Relaxed structures from a DFT study of As on Ga's site at the Ga core of the 90° Shockley partial in GaAs (F-43m)

They can include metastable forms and reference structures, such as a clean host or a free molecule. Learned potentials proposed many of the starting structures, and made any amorphous part.

The defect in the dipole's cell (As289Ga287), relaxed in r2SCAN:
576
Lattice="19.6274 -19.6999 0.0151 21.968 19.6999 -0.0305 0 0 16.0337" pbc="T T T"
As 20.431 -16.823 0.033
Ga 22.703 -15.978 0.041
As 15.674 -13.532 0.024
As 22.619 -13.527 0.015
Ga 17.989 -12.708 0.023
Ga 24.902 -12.682 0.004
As 10.977 -10.256 0.027
As 17.963 -10.248 0.015
Ga 13.308 -9.423 0.005
Ga 20.28 -9.429 0.01
As 20.318 -6.973 0.006
Ga 29.51 -6.193 -0.002
Ga 8.591 -6.13 0.02
Ga 15.698 -6.142 0.004
As 8.505 -3.66 0.024
As 15.827 -3.684 -0.003
Ga 3.818 -2.872 0.034
Ga 18.188 -2.865 -0.001
As 18.524 -0.421 -0.001
As 38.246 -0.434 -0.007
As 35.446 2.82 0.019
As 7.634 2.905 0.012
As 21.142 2.874 -0.009
As 14.366 3.003 0
Ga 30.603 3.6 0.043
Ga 37.751 3.706 0.01
Ga 16.652 3.763 -0.002
As 30.603 6.094 0.013
As 16.714 6.195 -0.002
As 23.584 6.162 -0.008
Ga 32.937 6.949 0.002
Ga 19.011 7.003 -0.006
Ga 25.918 6.968 -0.006
As 19.023 9.448 -0.001
As 25.948 9.433 -0.003
Ga 14.437 10.22 0.011
Ga 28.273 10.25 0.005
Ga 21.325 10.266 -0.004
As 14.407 12.652 0.04
As 21.286 12.719 0
As 28.245 12.721 -0.003
Ga 16.691 13.48 -0.011
Ga 23.588 13.54 -0.002
As 23.485 15.996 -0.003
Ga 18.853 16.802 -0.005
As 3.524 -0.411 0.082
Ga 1.171 0.425 0.057
Ga 7.912 0.449 0.059
Ga 31.884 -3.012 0.153
Ga 13.896 0.622 0.275
As 32.447 -0.623 0.625
Ga 11.662 0.624 1.331
As 34.695 -0.608 1.78
As 12.245 -3.574 1.865
As 28.758 -0.471 1.893
Ga 24.323 0.42 1.923
As 10.976 2.936 1.914
As 16.978 -16.82 2.036
Ga 19.274 -15.985 2.037
As 19.163 -13.532 2.023
As 26.046 -13.498 1.996
Ga 14.461 -12.751 2.027
Ga 21.463 -12.708 2.019
As 14.46 -10.264 2.017
As 21.433 -10.256 2.01
As 28.306 -10.25 1.985
Ga 30.618 -9.498 1.993
Ga 9.812 -9.397 2.032
Ga 16.792 -9.434 2.02
Ga 23.736 -9.435 2.003
As 30.604 -7.078 1.991
As 16.833 -6.964 2.022
As 23.766 -6.985 1.998
As 9.825 -6.898 2.021
Ga 19.17 -6.151 2.011
Ga 26.072 -6.171 1.988
Ga 12.175 -6.061 1.951
As 5.028 -3.678 2.041
As 19.298 -3.691 2.014
As 26.161 -3.718 1.977
Ga 35.104 -3.023 2.008
Ga 21.638 -2.86 1.993
Ga 28.469 -2.927 1.978
Ga 14.69 -2.808 1.981
As 21.962 -0.412 1.979
Ga 17.503 0.421 2.03
Ga 39.279 0.425 2.011
As 4.232 2.876 2.016
As 17.72 2.876 2.002
As 24.638 2.868 1.977
Ga 34.147 3.558 2.012
Ga 20.027 3.706 2
Ga 27.019 3.653 1.981
Ga 6.473 3.769 1.995
Ga 13.221 3.835 1.975
As 27.09 6.129 1.991
As 34.095 6.067 2.001
As 13.277 6.248 2
As 20.129 6.161 2
Ga 29.438 6.934 2.023
Ga 8.701 7.027 1.954
Ga 15.584 6.998 2.004
Ga 22.442 6.986 1.999
As 15.584 9.429 2.013
As 22.473 9.444 2.003
As 29.461 9.427 2.008
Ga 17.874 10.257 2.006
Ga 24.789 10.264 2.002
As 17.828 12.701 2.011
As 24.761 12.727 2.004
Ga 20.115 13.529 2.003
Ga 27.077 13.557 2.009
As 20.004 15.981 2.003
Ga 22.283 16.817 1.998
As 21.984 19.276 2
Ga 32.894 -6.301 2.087
Ga 7.342 -2.802 2.075
As 15.212 -0.397 2.062
Ga 4.665 0.434 2.087
As 31.701 2.76 2.098
As 32.856 -3.881 2.179
As 7.045 -0.341 2.197
Ga 31.029 0.366 2.331
As 11.761 -0.367 3.644
Ga 11.183 -2.755 3.92
Ga 27.659 0.375 3.896
Ga 9.856 3.815 3.939
As 9.85 6.239 3.942
As 20.43 -16.826 4.038
Ga 22.712 -15.989 4.034
As 15.666 -13.548 4.027
As 22.61 -13.541 4.021
Ga 17.984 -12.721 4.024
Ga 24.897 -12.715 4.014
As 10.976 -10.265 4.03
As 17.962 -10.26 4.018
As 24.86 -10.275 4.008
Ga 27.155 -9.471 3.994
Ga 13.297 -9.394 4.013
Ga 20.279 -9.439 4.013
As 20.318 -6.983 4.009
As 27.152 -7.043 3.994
As 13.319 -6.901 3.99
Ga 29.462 -6.327 3.993
Ga 22.634 -6.16 4.001
Ga 15.675 -6.111 4.023
Ga 8.668 -6.013 4.033
As 29.452 -3.918 3.968
As 22.75 -3.705 3.992
As 15.774 -3.643 4.032
As 8.698 -3.499 4.037
Ga 3.778 -2.883 4.029
Ga 25.065 -2.88 3.979
Ga 18.158 -2.847 4.016
As 3.446 -0.425 4.025
As 25.342 -0.428 3.961
As 38.076 -0.43 3.952
Ga 1.117 0.419 4.024
Ga 14.061 0.405 4.048
Ga 20.869 0.421 4.017
Ga 35.671 0.394 3.97
As 28.15 2.812 4.008
As 35.404 2.848 4.009
As 14.292 2.876 3.957
As 21.157 2.872 3.998
As 7.577 2.995 4
Ga 16.59 3.696 4
Ga 23.495 3.697 3.988
Ga 37.735 3.689 3.998
As 16.685 6.148 4.007
As 23.599 6.16 3.996
Ga 32.936 6.935 4.013
Ga 12.143 7.028 4
Ga 18.986 6.975 4.004
Ga 25.933 6.976 3.995
As 12.131 9.448 3.999
As 19.008 9.427 4.009
As 25.971 9.449 4
Ga 14.443 10.205 4.025
Ga 21.309 10.255 4.006
Ga 28.301 10.287 4.008
As 21.267 12.709 4.009
As 28.306 12.776 4.003
Ga 16.678 13.507 4.022
Ga 23.567 13.529 4.004
As 23.453 15.984 4.003
Ga 18.834 16.819 4.001
As 36.21 -3.746 4.053
As 18.516 -0.404 4.074
Ga 30.569 3.607 4.096
As 30.591 6.096 4.052
As 14.418 12.625 4.058
Ga 31.674 -3.047 4.169
Ga 8.083 0.611 4.301
As 31.145 -0.646 4.592
Ga 10.318 0.61 5.33
As 28.869 -0.64 5.75
As 10.951 2.929 5.909
As 16.941 -16.829 6.04
Ga 19.245 -16 6.034
As 19.148 -13.543 6.032
As 26.043 -13.504 6.028
Ga 14.495 -12.711 6.032
Ga 21.45 -12.72 6.023
As 21.419 -10.267 6.02
As 28.304 -10.26 5.995
As 14.477 -10.238 6.014
Ga 23.723 -9.453 6.013
Ga 30.608 -9.478 6.017
Ga 9.815 -9.405 6.036
Ga 16.805 -9.426 6.02
As 30.593 -7.059 6.02
As 16.847 -6.965 6.012
As 23.745 -7.004 6.01
As 9.825 -6.906 6.033
Ga 19.18 -6.151 6.013
Ga 26.049 -6.207 6.001
Ga 12.17 -6.058 6.013
As 26.108 -3.763 5.991
As 4.999 -3.709 6.019
As 19.309 -3.696 6.007
As 12.227 -3.567 6.008
Ga 28.41 -3.038 5.957
Ga 21.648 -2.867 6.002
Ga 35.034 -2.899 6.044
Ga 7.298 -2.824 6.016
As 21.975 -0.42 6.012
As 34.715 -0.449 6.017
Ga 24.301 0.426 5.989
Ga 39.207 0.41 5.99
As 4.225 2.88 6.022
As 17.699 2.87 6.008
As 24.623 2.873 6
Ga 13.243 3.729 5.968
Ga 20.021 3.692 6
Ga 26.987 3.682 5.99
Ga 6.482 3.763 6.013
As 27.08 6.148 6.006
As 34.146 6.143 6.017
As 13.263 6.172 5.987
As 20.125 6.151 6.005
Ga 8.705 7.011 5.958
Ga 15.563 6.976 6.012
Ga 22.441 6.974 6
Ga 29.426 6.958 6.04
As 15.574 9.413 6.03
As 22.469 9.432 6.005
As 29.456 9.441 6.02
Ga 17.865 10.248 6.013
Ga 24.785 10.248 6.003
As 17.822 12.695 6.023
As 24.75 12.709 6.003
Ga 20.105 13.539 6.01
Ga 27.063 13.533 5.999
As 19.993 15.993 6.011
Ga 22.274 16.825 6.004
As 21.957 19.283 5.989
Ga 32.889 -6.279 6.065
As 32.834 -3.864 6.12
Ga 14.64 -2.782 6.058
As 6.746 -0.41 6.107
Ga 4.47 0.423 6.055
Ga 17.328 0.427 6.07
As 31.884 2.837 6.099
Ga 34.222 3.672 6.05
As 14.931 -0.332 6.196
Ga 32.387 0.428 6.352
As 10.206 -0.392 7.638
Ga 10.821 -2.785 7.917
As 25.488 -0.429 7.933
Ga 27.892 0.391 7.869
Ga 9.88 3.798 7.914
As 20.412 -16.828 8.04
Ga 22.687 -15.986 8.018
As 15.667 -13.541 8.04
As 22.607 -13.538 8.029
Ga 17.981 -12.714 8.037
Ga 24.894 -12.704 8.024
As 10.979 -10.264 8.043
As 17.959 -10.252 8.03
As 24.864 -10.265 8.022
Ga 27.162 -9.461 8.001
Ga 13.307 -9.422 8.023
Ga 20.275 -9.433 8.024
As 20.314 -6.976 8.022
As 27.165 -7.028 8.008
As 13.349 -6.943 7.996
Ga 22.633 -6.156 8.016
Ga 29.463 -6.25 8.02
Ga 8.592 -6.129 8.038
Ga 15.698 -6.142 8.021
As 29.477 -3.827 7.995
As 8.507 -3.66 8.033
As 15.828 -3.684 8.012
As 22.754 -3.697 8.011
As 36.184 -3.736 8.043
Ga 3.804 -2.877 8.03
Ga 18.189 -2.866 8.016
Ga 25.077 -2.869 7.999
As 18.522 -0.421 8.02
As 38.16 -0.43 8.018
Ga 1.097 0.416 8.046
Ga 20.85 0.421 8
As 28.187 2.839 7.969
As 35.424 2.807 8.038
As 7.643 2.885 7.987
As 21.143 2.87 8.008
As 14.367 3.006 8.005
Ga 23.481 3.7 8.003
Ga 37.723 3.693 8.027
Ga 16.653 3.762 8.013
As 30.601 6.094 8.038
As 9.846 6.22 7.956
As 16.713 6.194 8.017
As 23.586 6.157 8.009
Ga 32.941 6.938 8.03
Ga 12.147 6.999 7.985
Ga 19.009 7.002 8.01
Ga 25.919 6.965 8.013
As 12.135 9.422 7.994
As 19.021 9.447 8.015
As 25.948 9.43 8.013
Ga 14.431 10.231 8.031
Ga 28.274 10.248 8.026
Ga 21.321 10.268 8.009
As 21.277 12.721 8.01
As 28.246 12.718 8.012
Ga 16.663 13.524 8.019
Ga 23.579 13.539 8.006
As 23.471 15.995 8.004
Ga 18.817 16.816 8.014
Ga 31.741 -3.005 8.12
As 3.447 -0.423 8.084
Ga 35.799 0.329 8.092
Ga 7.938 0.423 8.057
Ga 30.596 3.601 8.077
As 14.392 12.663 8.066
Ga 13.911 0.625 8.283
As 32.206 -0.688 8.44
Ga 11.656 0.639 9.285
As 12.242 -3.567 9.873
Ga 24.324 0.417 9.945
As 10.987 2.945 9.892
Ga 6.465 3.722 9.94
Ga 19.256 -15.987 10.045
As 19.157 -13.533 10.038
As 26.053 -13.534 10.023
Ga 14.459 -12.756 10.047
Ga 21.453 -12.708 10.028
As 14.461 -10.267 10.033
As 21.427 -10.257 10.026
As 28.306 -10.262 10.002
Ga 30.618 -9.496 10.01
Ga 9.816 -9.407 10.049
Ga 16.792 -9.436 10.037
Ga 23.73 -9.439 10.023
As 30.607 -7.076 10.009
As 16.834 -6.966 10.038
As 23.757 -6.99 10.02
As 9.83 -6.907 10.033
Ga 19.171 -6.152 10.029
Ga 26.062 -6.181 10.01
Ga 12.177 -6.059 9.969
As 5.023 -3.667 10.048
As 19.3 -3.692 10.032
As 26.148 -3.73 10.006
Ga 21.64 -2.86 10.014
Ga 28.453 -2.939 9.999
Ga 14.689 -2.817 9.998
As 28.74 -0.486 9.952
As 21.961 -0.412 10.001
Ga 39.277 0.415 10.014
As 4.202 2.896 10.023
As 17.718 2.873 10.018
As 24.639 2.865 9.997
Ga 20.027 3.704 10.016
Ga 27.02 3.653 10.001
Ga 13.233 3.842 9.979
As 27.091 6.129 10.01
As 34.1 6.05 10.028
As 20.13 6.159 10.014
As 13.276 6.253 10.011
Ga 29.442 6.927 10.05
Ga 8.705 7.012 9.957
Ga 15.584 7.004 10.02
Ga 22.442 6.987 10.013
As 15.581 9.434 10.03
As 22.474 9.446 10.015
As 29.462 9.422 10.029
Ga 17.87 10.263 10.018
Ga 24.79 10.267 10.015
As 17.824 12.706 10.018
As 24.761 12.732 10.015
Ga 20.111 13.532 10.014
Ga 27.079 13.559 10.017
As 20 15.979 10.008
Ga 22.276 16.814 10.004
As 21.971 19.271 10.007
As 16.965 -16.826 10.051
Ga 32.882 -6.229 10.099
As 32.851 -3.806 10.145
Ga 7.358 -2.85 10.097
Ga 35.088 -2.834 10.055
As 15.197 -0.403 10.084
As 34.634 -0.447 10.075
Ga 17.495 0.418 10.053
Ga 4.543 0.463 10.09
As 31.722 2.728 10.107
Ga 34.173 3.53 10.056
As 6.949 -0.351 10.189
Ga 31.048 0.323 10.284
As 11.71 -0.368 11.64
Ga 11.194 -2.774 11.94
Ga 27.639 0.385 11.917
Ga 35.943 0.379 11.914
Ga 9.896 3.793 11.91
Ga 22.693 -15.965 12.045
As 15.681 -13.536 12.046
As 22.603 -13.525 12.037
Ga 17.992 -12.711 12.042
Ga 24.896 -12.721 12.025
As 10.978 -10.271 12.048
As 17.967 -10.253 12.036
As 24.865 -10.279 12.023
Ga 27.159 -9.473 12.008
Ga 13.299 -9.399 12.028
Ga 20.281 -9.435 12.031
As 20.32 -6.98 12.028
As 27.157 -7.045 12.012
As 13.322 -6.904 12.005
Ga 29.467 -6.32 12.007
Ga 22.634 -6.156 12.022
Ga 15.678 -6.114 12.041
Ga 8.671 -6.046 12.046
As 29.467 -3.912 11.987
As 22.751 -3.702 12.017
As 36.234 -3.741 12.027
As 15.776 -3.646 12.049
As 8.717 -3.52 12.047
Ga 3.778 -2.887 12.043
Ga 25.067 -2.881 12.007
Ga 18.16 -2.849 12.033
As 3.418 -0.43 12.043
As 25.334 -0.43 11.99
Ga 1.099 0.425 12.032
Ga 20.863 0.423 12.034
As 28.154 2.813 12.025
As 14.287 2.878 11.969
As 21.155 2.873 12.015
As 7.58 2.994 12.028
Ga 16.594 3.695 12.016
Ga 23.493 3.7 12.004
Ga 37.745 3.704 12.023
As 16.684 6.148 12.021
As 9.84 6.221 11.959
As 23.598 6.163 12.011
Ga 32.941 6.929 12.028
Ga 12.142 7.021 12.014
Ga 18.988 6.973 12.017
Ga 25.931 6.979 12.01
As 12.127 9.444 12.017
As 19.011 9.424 12.017
As 25.969 9.453 12.015
Ga 14.437 10.222 12.036
Ga 21.311 10.255 12.019
Ga 28.3 10.286 12.024
As 21.27 12.708 12.019
As 28.302 12.778 12.018
Ga 16.685 13.519 12.028
Ga 23.57 13.529 12.017
As 23.454 15.984 12.013
Ga 18.867 16.816 12.024
As 20.421 -16.82 12.05
As 18.511 -0.406 12.093
As 38.273 -0.43 12.055
Ga 14.047 0.411 12.064
As 35.451 2.829 12.053
Ga 30.592 3.568 12.105
As 30.601 6.071 12.073
As 14.416 12.649 12.058
Ga 31.694 -3.037 12.166
As 8.092 0.595 12.231
As 31.218 -0.635 12.648
Ga 10.649 0.625 13.548
As 28.904 -0.611 13.749
As 34.883 -0.453 13.943
As 10.944 2.991 13.944
As 26.05 -13.511 14.034
Ga 14.502 -12.707 14.045
Ga 21.456 -12.708 14.049
As 21.427 -10.257 14.039
As 28.311 -10.257 14.011
As 14.48 -10.236 14.031
Ga 30.614 -9.469 14.036
Ga 16.808 -9.425 14.038
Ga 23.731 -9.44 14.026
As 16.848 -6.964 14.031
As 23.757 -6.993 14.025
As 30.609 -7.044 14.034
Ga 19.181 -6.151 14.031
Ga 26.063 -6.194 14.017
Ga 12.174 -6.072 14.028
As 26.139 -3.751 14.013
As 5.01 -3.685 14.04
As 19.308 -3.697 14.025
As 12.236 -3.577 14.024
Ga 28.444 -3.004 13.969
Ga 7.334 -2.853 14.01
Ga 21.645 -2.866 14.021
Ga 35.1 -2.915 14.024
As 21.967 -0.419 14.028
Ga 24.285 0.434 14.003
Ga 39.354 0.431 14.039
Ga 4.443 0.465 14.042
As 4.205 2.907 14.038
As 17.698 2.871 14.027
As 24.622 2.879 14.015
Ga 13.279 3.742 13.991
Ga 20.021 3.695 14.017
Ga 26.987 3.689 14
As 34.152 6.149 14.037
As 13.262 6.18 14.007
As 20.126 6.155 14.021
As 27.079 6.154 14.02
Ga 8.711 7.01 13.983
Ga 15.568 6.979 14.025
Ga 22.442 6.979 14.016
Ga 29.428 6.953 14.047
As 15.575 9.416 14.037
As 22.472 9.439 14.022
As 29.456 9.438 14.034
Ga 17.872 10.239 14.022
Ga 24.789 10.257 14.021
As 17.837 12.681 14.02
As 24.757 12.722 14.02
Ga 20.121 13.527 14.029
Ga 27.073 13.545 14.019
As 20.02 15.978 14.028
Ga 22.297 16.82 14.029
As 22.053 19.284 14.047
As 16.969 -16.822 14.065
Ga 19.263 -15.986 14.062
As 19.158 -13.532 14.051
Ga 9.815 -9.41 14.05
As 9.827 -6.912 14.052
Ga 32.907 -6.265 14.079
As 32.879 -3.837 14.125
Ga 14.649 -2.782 14.075
As 6.765 -0.375 14.059
Ga 17.323 0.428 14.087
As 31.927 2.802 14.128
Ga 34.255 3.681 14.051
Ga 6.467 3.753 14.09
As 14.918 -0.328 14.213
Ga 32.62 0.412 14.354
As 10.184 -0.42 15.709
Ga 10.833 -2.831 15.937
As 25.481 -0.423 15.938
Ga 27.88 0.403 15.858
Ga 35.933 0.374 15.948
As 24.881 -10.24 16.028
Ga 27.183 -9.431 16.016
As 27.203 -6.988 16.021
As 13.351 -6.946 16.015
Ga 22.637 -6.153 16.03
As 36.229 -3.783 16.023
As 22.758 -3.695 16.025
As 29.566 -3.742 16.014
Ga 25.08 -2.863 16.007
Ga 20.848 0.425 16.014
As 28.189 2.846 15.978
Ga 23.479 3.705 16.018
Ga 9.873 3.807 15.99
As 9.846 6.227 15.985
Ga 12.15 6.999 16.013
As 12.137 9.423 16.011
